Relaxed point defects in ZnMg3Se4 (Pmn21)

Each is one defect in a periodic cell, named by the atoms that it adds and removes. Nearby atoms may have rearranged, and its site needn't be the most stable one. Unless it was free, the lattice is the bulk crystal's, which may come from another functional.

One interstitial Zn atom (Mg36Se48Zn13, charge +2), relaxed in r2SCAN:
97
Lattice="8.334 7.2161 -6.7627 -8.334 7.2161 -6.7627 0 14.4323 6.7627" pbc="T T T"
Se -2.03 12.049 -10.96
Se 2.019 12.052 -10.958
Se -0.001 15.536 -10.963
Zn 0 20.446 -10.595
Zn -0.009 13.215 -10.147
Se -0.004 13.191 -7.689
Se 0.007 20.446 -7.655
Se -2.133 9.586 -7.571
Se 2.13 9.586 -7.571
Se -4.156 13.321 -7.551
Se -2.138 16.774 -7.587
Se 2.137 16.776 -7.587
Se -6.184 9.569 -7.545
Se 6.179 9.57 -7.542
Se 4.147 13.321 -7.549
Mg -2.209 19.198 -6.93
Mg 2.224 19.197 -6.912
Mg 0.002 22.996 -6.907
Mg -6.217 12.017 -6.783
Mg -2.088 12.038 -6.763
Mg 2.079 12.038 -6.762
Mg 6.208 12.019 -6.78
Zn -4.179 15.637 -6.751
Mg 0 15.573 -6.789
Zn 4.175 15.637 -6.751
Zn -4.157 8.421 -6.742
Zn 4.154 8.42 -6.741
Mg -0.002 8.494 -6.643
Zn 0.007 20.451 -5.301
Se -4.158 8.445 -4.284
Se 4.155 8.443 -4.284
Se -4.144 15.71 -4.291
Se 4.147 15.709 -4.29
Se -4.182 22.902 -4.312
Se 4.179 22.903 -4.311
Se -6.273 12.052 -4.175
Se -2.023 12.058 -4.19
Se 2.027 12.057 -4.189
Se 6.272 12.051 -4.173
Se 0.002 15.541 -4.218
Se -1.962 19.322 -4.197
Se 1.962 19.324 -4.193
Se -0.003 22.712 -4.194
Se -2.042 4.842 -4.087
Se 2.034 4.84 -4.091
Se -0.001 8.349 -4.095
Mg -4.192 6.059 -3.356
Mg 4.182 6.056 -3.358
Mg -6.264 9.577 -3.407
Mg -2.091 9.629 -3.352
Mg 2.09 9.627 -3.352
Mg 6.261 9.574 -3.409
Zn 0.003 13.211 -3.389
Mg -4.127 13.305 -3.421
Mg 4.128 13.307 -3.419
Mg -2.037 16.791 -3.378
Mg 2.041 16.795 -3.38
Mg -6.231 16.862 -3.401
Mg 6.234 16.862 -3.401
Mg -4.212 20.538 -3.391
Mg 4.209 20.539 -3.389
Mg -2.134 24.069 -3.369
Mg 2.13 24.069 -3.368
Zn -0.002 6.011 -3.305
Zn -0.026 20.442 -2.846
Se 0.002 13.236 -0.928
Se -0.004 5.982 -0.831
Se -2.157 9.614 -0.783
Se 2.154 9.613 -0.783
Se -4.125 13.357 -0.839
Se 4.129 13.356 -0.836
Se -2.126 16.844 -0.819
Se 2.127 16.84 -0.821
Se 6.153 16.849 -0.823
Se -6.151 16.852 -0.823
Se -4.143 20.534 -0.829
Se 4.141 20.533 -0.828
Se -0.001 20.43 -0.549
Mg -0.003 1.16 -0.011
Mg -0.002 8.42 -0.041
Mg -2.064 12.056 -0.009
Mg 2.066 12.054 -0.011
Mg 0 15.617 0.003
Zn -4.137 15.672 -0.008
Zn 4.138 15.672 -0.008
Mg -6.238 19.302 -0.005
Mg 6.236 19.298 -0.007
Mg -2.175 19.223 0.132
Mg 2.172 19.22 0.127
Se 0.001 8.386 2.571
Se -2.038 12.077 2.564
Se 2.035 12.077 2.562
Se -0.003 15.557 2.572
Zn -0.002 13.235 3.372
Mg -2.064 16.82 3.419
Mg 2.059 16.817 3.416
Se -0.002 13.201 5.831
